Relaxed surfaces of BHf2Bi2 (P-3m1)

Miller indices refer to the conventional cell with roughly a = 3.6 Å, c = 9.9 Å. A slab's termination, or an adsorbate's site, needn't be the most stable one. Unless it was free, the lattice is the bulk crystal's, which may come from another functional.

A (0001) slab (1 B, 2 Bi and 2 Hf atoms), relaxed in r2SCAN:
5
Lattice="3.4393 0 0 -1.7196 2.9785 0 0 0 22.5832" pbc="T T F"
Bi 0 1.986 7.506
Hf 1.72 0.993 10.029
B 0 0 11.292
Hf 0 1.986 12.554
Bi 1.72 0.993 15.077
